Relaxed crystal structures

KClO3 (Pnma), relaxed in r2SCAN:
{"group": "Pnma", "cell": {"a": 13.141, "b": 5.569, "c": 4.655}, "sites": [["K", "4c", 0.1447, 0.25, 0.0182], ["Cl", "4c", 0.4129, 0.25, 0.9744], ["O", "4c", 0.4412, 0.25, 0.664], ["O", "8d", 0.1527, 0.5351, 0.5215]]}

KClO3 (R3m), relaxed in r2SCAN:
{"group": "R3m", "cell": {"a": 5.741, "c": 8.515}, "sites": [["K", "3a", 0, 0, 0], ["Cl", "3a", 0, 0, 0.4856], ["O", "9b", 0.1392, 0.8608, 0.4187]]}

KClO4 (I41/a), relaxed in r2SCAN:
{"group": "I4_1/a", "origin": 2, "cell": {"a": 5.247, "c": 13.005}, "sites": [["K", "4b", 0, 0.25, 0.625], ["Cl", "4a", 0, 0.25, 0.125], ["O", "16f", 0.0565, 0.0307, 0.1886]]}

KClO4 (C2/c), relaxed in r2SCAN:
{"group": "C2/c", "cell": {"a": 7.451, "b": 7.195, "c": 7.481, "beta": 118.62}, "sites": [["K", "4e", 0, 0.1443, 0.25], ["Cl", "4e", 0, 0.6509, 0.25], ["O", "8f", 0.0903, 0.231, 0.6568], ["O", "8f", 0.157, 0.465, 0.9022]]}

K(ClO3)(O2) (Cm), relaxed in r2SCAN:
{"group": "Im", "cell": {"a": 6.256, "b": 5.422, "c": 7.228, "beta": 79.74}, "sites": [["K", "2a", 0.032, 0, 0.5], ["Cl", "2a", -0.0301, 0, -0.0085], ["O", "2a", 0.3004, 0, 0.0644], ["O", "2a", 0.4626, 0, -0.069], ["O", "2a", 0.8344, 0, 0.178], ["O", "4b", -0.0701, 0.2206, 0.8849]]}

KClO4 (P21/m), relaxed in r2SCAN:
{"group": "P2_1/m", "cell": {"a": 4.975, "b": 5.448, "c": 7.215, "beta": 111.66}, "sites": [["K", "2e", 0.3522, 0.25, 0.2478], ["Cl", "2e", 0.1566, 0.25, 0.7284], ["O", "2e", 0.8931, 0.25, 0.5552], ["O", "2e", 0.4046, 0.25, 0.6674], ["O", "4f", 0.1693, 0.033, 0.8481]]}

KClO4 (Cmcm), relaxed in r2SCAN:
{"group": "Cmcm", "cell": {"a": 7.668, "b": 6.933, "c": 7.797}, "sites": [["K", "4c", 0, 0.1714, 0.25], ["Cl", "4c", 0, 0.6703, 0.25], ["O", "8g", 0.1535, 0.5484, 0.25], ["O", "8f", 0, 0.7924, 0.0993]]}

KClO3 (Pnma), relaxed in PBEsol:
{"group": "Pnma", "cell": {"a": 13.372, "b": 5.602, "c": 4.646}, "sites": [["K", "4c", 0.1464, 0.25, -0.0016], ["Cl", "4c", 0.4113, 0.25, 0.9608], ["O", "4c", 0.4436, 0.25, 0.652], ["O", "8d", 0.1543, 0.5351, 0.5009]]}
